Relaxed crystal structures

Si3As2Se3 (R-3m), relaxed in r2SCAN+rVV10:
{"group": "R-3m", "cell": {"a": 3.537, "c": 47.11}, "sites": [["Si", "3a", 0, 0, 0], ["Si", "6c", 0, 0, 0.2052], ["As", "6c", 0, 0, 0.102], ["Se", "3b", 0, 0, 0.5], ["Se", "6c", 0, 0, 0.3034]]}

Si3As2Se3 (C2), relaxed in r2SCAN+rVV10:
{"group": "C2", "cell": {"a": 11.624, "b": 5.374, "c": 8.096, "beta": 132.09}, "sites": [["Si", "2a", 0, 0, 0], ["Si", "4c", 0.3946, 0.0152, 0.1924], ["As", "4c", 0.2049, 0.2779, 0.1287], ["Se", "4c", 0.598, 0.2601, 0.304], ["Se", "2b", 0, 0.2711, 0.5]]}

Si3As2Se3 (Cmc21), relaxed in r2SCAN+rVV10:
{"group": "Cmc2_1", "cell": {"a": 18.303, "b": 6.647, "c": 6.181}, "sites": [["Si", "4a", 0, 0.3524, 0], ["Si", "8b", 0.1995, 0.3377, -0.0042], ["As", "8b", 0.1917, 0.3211, 0.3809], ["Se", "4a", 0, 0.3271, 0.3725], ["Se", "8b", 0.4032, 0.33, 0.372]]}

Si3As2Se3 (P-4), relaxed in r2SCAN+rVV10:
{"group": "P-4", "cell": {"a": 8.136, "c": 5.557}, "sites": [["Si", "1a", 0, 0, 0], ["Si", "1d", 0.5, 0.5, 0.5], ["Si", "4h", 0.2974, 0.8982, 0.4977], ["As", "4h", 0.2265, 0.1117, 0.2204], ["Se", "2g", 0, 0.5, 0.254], ["Se", "4h", 0.3969, 0.6954, 0.2437]]}

Si3As2Se3 (P-1), relaxed in r2SCAN+rVV10:
{"group": "P-1", "cell": {"a": 6.397, "b": 10.156, "c": 6.588, "alpha": 91.97, "beta": 91.11, "gamma": 72.21}, "sites": [["Si", "2i", 0.8346, 0.9677, 0.8714], ["Si", "2i", 0.4228, 0.7928, 0.8665], ["Si", "2i", 0.0258, 0.6069, 0.8694], ["As", "2i", 0.8344, -0.0027, 0.2363], ["As", "2i", 0.245, 0.2186, 0.3012], ["Se", "2i", 0.4159, 0.8243, 0.2142], ["Se", "2i", 0.0173, 0.6032, 0.2175], ["Se", "2i", 0.6369, 0.4061, 0.2566]]}

Si3As2Se3 (P-1), relaxed in r2SCAN+rVV10:
{"group": "P-1", "cell": {"a": 9.829, "b": 13.11, "c": 6.853, "alpha": 107.04, "beta": 83.91, "gamma": 108.07}, "sites": [["Si", "2i", 0.3064, 0.0269, 0.8734], ["Si", "2i", 0.7072, 0.1153, 0.8616], ["Si", "2i", 0.1073, 0.2112, 0.8629], ["Si", "2i", 0.5058, 0.3063, 0.8556], ["Si", "2i", 0.895, 0.4029, 0.8634], ["Si", "2i", 0.6972, 0.5914, 0.8726], ["As", "2i", 0.6951, 0.6534, 0.2377], ["As", "2i", 0.2973, 0.5907, 0.3113], ["As", "2i", 0.0931, 0.7815, 0.2981], ["As", "2i", 0.4927, 0.8787, 0.2967], ["Se", "2i", 0.8958, 0.9717, 0.2643], ["Se", "2i", 0.2961, 0.0681, 0.2216], ["Se", "2i", 0.7089, 0.1587, 0.2109], ["Se", "2i", 0.1071, 0.2791, 0.2125], ["Se", "2i", 0.5034, 0.3744, 0.207], ["Se", "2i", 0.897, 0.475, 0.2144]]}

Si3As2Se3 (P-1), relaxed in r2SCAN+rVV10:
{"group": "P-1", "cell": {"a": 6.579, "b": 9.8, "c": 7.352, "alpha": 93.03, "beta": 68.45, "gamma": 69}, "sites": [["Si", "2i", 0.301, 0.185, 0.8405], ["Si", "2i", 0.7168, 0.3857, 0.8562], ["Si", "2i", 0.4757, 0.8, 0.8836], ["As", "2i", 0.565, 0.4207, 0.2165], ["As", "2i", 0.2951, 0.8493, 0.2408], ["Se", "2i", 0.1424, 0.2258, 0.1835], ["Se", "2i", 0.7044, 0.0358, 0.2767], ["Se", "2i", -0.1079, 0.6405, 0.302]]}

Si3As2Se3 (P2/c), relaxed in r2SCAN+rVV10:
{"group": "P2/n", "cell": {"a": 6.861, "b": 6.199, "c": 9.465, "beta": 100.13}, "sites": [["Si", "4g", 0.1337, 0.0712, 0.0777], ["Si", "2f", 0.75, 0.0912, 0.25], ["As", "4g", 0.6089, 0.8513, 0.0573], ["Se", "4g", -0.0252, 0.3375, 0.1859], ["Se", "2e", 0.25, 0.8156, 0.25]]}

Si3As2Se3 (P21), relaxed in r2SCAN+rVV10:
{"group": "P2_1", "cell": {"a": 6.396, "b": 6.165, "c": 10.076, "beta": 107.3}, "sites": [["Si", "2a", 0.1619, -0.0096, -0.0077], ["Si", "2a", 0.5859, 0.004, 0.8072], ["Si", "2a", 0.9768, 0, 0.6051], ["As", "2a", 0.1753, 0.3795, 0.9798], ["As", "2a", 0.7567, 0.3408, 0.2043], ["Se", "2a", 0.5853, 0.3775, 0.8065], ["Se", "2a", 0.9793, 0.3754, 0.598], ["Se", "2a", 0.3631, 0.3805, 0.3958]]}

Si3As2Se3 (P1), relaxed in r2SCAN+rVV10:
{"group": "P1", "cell": {"a": 7.435, "b": 6.305, "c": 34.407, "alpha": 85.94, "beta": 89.9, "gamma": 89.98}, "sites": [["Si", "1a", 0.138, 0.085, 0.9747], ["Si", "1a", 0.3607, 0.585, 0.9747], ["Si", "1a", 0.8616, 0.8921, 0.0253], ["Si", "1a", 0.6363, 0.3921, 0.0253], ["Si", "1a", 0.1348, 0.3841, 0.1657], ["Si", "1a", 0.3605, 0.884, 0.1657], ["Si", "1a", 0.86, 0.1922, 0.2168], ["Si", "1a", 0.6346, 0.6923, 0.2168], ["Si", "1a", 0.133, 0.6828, 0.3573], ["Si", "1a", 0.3582, 0.1827, 0.3572], ["Si", "1a", 0.8569, 0.4889, 0.4078], ["Si", "1a", 0.6347, 0.9899, 0.4074], ["Si", "1a", 0.1279, 0.3023, 0.5572], ["Si", "1a", 0.6278, 0.3037, 0.5561], ["Si", "1a", 0.3774, 0.7574, 0.5598], ["Si", "1a", 0.8778, 0.7589, 0.5597], ["Si", "1a", 0.126, 0.1553, 0.7559], ["Si", "1a", 0.6264, 0.1543, 0.7557], ["Si", "1a", 0.3758, 0.6573, 0.7556], ["Si", "1a", 0.8754, 0.6565, 0.7554], ["Si", "1a", 0.1258, 0.1295, 0.8244], ["Si", "1a", 0.6256, 0.1284, 0.8241], ["Si", "1a", 0.3749, 0.6305, 0.8242], ["Si", "1a", 0.8751, 0.6294, 0.8239], ["As", "1a", 0.376, 0.4585, 0.5214], ["As", "1a", 0.8804, 0.46, 0.5215], ["As", "1a", 0.1282, 0.956, 0.5337], ["As", "1a", 0.627, 0.9552, 0.5335], ["As", "1a", 0.1269, 0.3738, 0.6256], ["As", "1a", 0.6276, 0.3732, 0.6248], ["As", "1a", 0.3776, 0.6366, 0.6272], ["As", "1a", 0.8765, 0.6378, 0.6271], ["As", "1a", 0.126, 0.8337, 0.724], ["As", "1a", 0.6257, 0.8332, 0.7237], ["As", "1a", 0.3763, 0.3325, 0.7248], ["As", "1a", 0.8764, 0.3319, 0.7246], ["As", "1a", 0.1236, 0.7821, 0.8556], ["As", "1a", 0.6256, 0.7814, 0.8556], ["As", "1a", 0.3765, 0.283, 0.8554], ["As", "1a", 0.8746, 0.2824, 0.8554], ["Se", "1a", 0.1271, 0.0434, 0.0411], ["Se", "1a", 0.3706, 0.5436, 0.0411], ["Se", "1a", 0.8727, 0.9329, 0.9588], ["Se", "1a", 0.6263, 0.4328, 0.9588], ["Se", "1a", 0.1183, 0.4274, 0.9482], ["Se", "1a", 0.3808, 0.9273, 0.9482], ["Se", "1a", 0.877, 0.55, 0.0522], ["Se", "1a", 0.6205, 0.0501, 0.0522], ["Se", "1a", 0.1257, 0.3448, 0.2322], ["Se", "1a", 0.3687, 0.8448, 0.2322], ["Se", "1a", 0.8693, 0.2315, 0.1503], ["Se", "1a", 0.6263, 0.7315, 0.1503], ["Se", "1a", 0.1198, 0.726, 0.1388], ["Se", "1a", 0.3759, 0.226, 0.1388], ["Se", "1a", 0.8752, 0.8502, 0.2437], ["Se", "1a", 0.6189, 0.3504, 0.2437], ["Se", "1a", 0.1216, 0.6417, 0.4239], ["Se", "1a", 0.3693, 0.141, 0.4237], ["Se", "1a", 0.8683, 0.5308, 0.3413], ["Se", "1a", 0.6237, 1.0326, 0.3409], ["Se", "1a", 0.117, 1.025, 0.3304], ["Se", "1a", 0.3744, 0.5251, 0.3304], ["Se", "1a", 0.8764, 0.1461, 0.4341], ["Se", "1a", 0.6129, 0.6481, 0.4335]]}

SiAsSe (P2/m), relaxed in r2SCAN+rVV10:
{"group": "P2/m", "cell": {"a": 6.665, "b": 3.719, "c": 6.059, "beta": 79.66}, "sites": [["Si", "2m", 0.1924, 0, 0.0851], ["As", "2n", 0.3852, 0.5, 0.1853], ["Se", "2m", 0.8637, 0, 0.2779]]}

Si3As2Se3 (Cmc21), relaxed in r2SCAN+rVV10:
{"group": "Cmc2_1", "cell": {"a": 11.237, "b": 6.481, "c": 31.906}, "sites": [["Si", "4a", 0, 0.004, 0], ["Si", "4a", 0, 0.3055, 0.186], ["Si", "4a", 0, 0.3368, 0.4415], ["Si", "8b", 0.1646, 0.1465, 0.0918], ["Si", "8b", 0.1647, 0.4806, 0.3518], ["Si", "8b", 0.1678, 0.1907, 0.6845], ["As", "4a", 0, 0.029, 0.7179], ["As", "4a", 0, 0.3458, 0.1126], ["As", "8b", 0.1504, 0.2057, 0.6104], ["As", "8b", 0.1672, 0.4765, 0.2178], ["Se", "4a", 0, 0.0082, 0.9283], ["Se", "4a", 0, 0.3428, 0.5127], ["Se", "4a", 0, 0.3787, 0.8201], ["Se", "8b", 0.1705, 0.1659, 0.02], ["Se", "8b", 0.1703, 0.496, 0.9225], ["Se", "8b", 0.1736, 0.1513, 0.3246]]}
